Relaxed crystal structures

CsTmS2 (R-3m), relaxed in r2SCAN+rVV10:
{"group": "R-3m", "cell": {"a": 3.998, "c": 24.018}, "sites": [["Cs", "3a", 0, 0, 0], ["Tm", "3b", 0, 0, 0.5], ["S", "6c", 0, 0, 0.2269]]}

CsCuWS4 (I-4), relaxed in r2SCAN+rVV10:
{"group": "I-4", "cell": {"a": 8.233, "c": 5.402}, "sites": [["W", "2a", 0, 0, 0], ["Cu", "2b", 0, 0, 0.5], ["Cs", "2c", 0, 0.5, 0.25], ["S", "8g", 0.1934, 0.1029, 0.2367]]}

CsHgAsS4 (I-4), relaxed in r2SCAN+rVV10:
{"group": "I-4", "cell": {"a": 7.997, "c": 6.391}, "sites": [["As", "2a", 0, 0, 0], ["Hg", "2b", 0, 0, 0.5], ["Cs", "2c", 0, 0.5, 0.25], ["S", "8g", 0.1954, 0.1013, 0.2021]]}

CsZnAsS4 (I-4), relaxed in r2SCAN+rVV10:
{"group": "I-4", "cell": {"a": 8.137, "c": 5.885}, "sites": [["As", "2a", 0, 0, 0], ["Zn", "2b", 0, 0, 0.5], ["Cs", "2c", 0, 0.5, 0.25], ["S", "8g", 0.1845, 0.1033, 0.2268]]}

CsGaSn2S6 (P1), relaxed in r2SCAN+rVV10:
{"group": "P1", "cell": {"a": 6.609, "b": 6.634, "c": 6.546, "alpha": 101.21, "beta": 99.05, "gamma": 100.25}, "sites": [["Cs", "1a", 0, 0, 0], ["Ga", "1a", 0.1892, 0.4696, 0.6171], ["Sn", "1a", 0.6117, 0.2038, 0.4841], ["Sn", "1a", 0.4554, 0.6128, 0.1901], ["S", "1a", 0.423, 0.7319, 0.8664], ["S", "1a", 0.887, 0.4394, 0.7494], ["S", "1a", 0.7369, 0.8782, 0.4329], ["S", "1a", 0.2756, 0.1489, 0.5795], ["S", "1a", 0.5718, 0.2838, 0.1358], ["S", "1a", 0.1281, 0.5704, 0.304]]}

CsInSn2S6 (P-31m), relaxed in r2SCAN+rVV10:
{"group": "P-31m", "cell": {"a": 6.416, "c": 8.47}, "sites": [["In", "1a", 0, 0, 0], ["Cs", "1b", 0, 0, 0.5], ["Sn", "2c", "1/3", "2/3", 0], ["S", "6k", 0.3429, 0, 0.1721]]}

CsInSn2S6 (P-31m), relaxed in r2SCAN:
{"group": "P-31m", "cell": {"a": 6.446, "c": 8.608}, "sites": [["In", "1a", 0, 0, 0], ["Cs", "1b", 0, 0, 0.5], ["Sn", "2c", "1/3", "2/3", 0], ["S", "6k", 0.3425, 0, 0.1688]]}
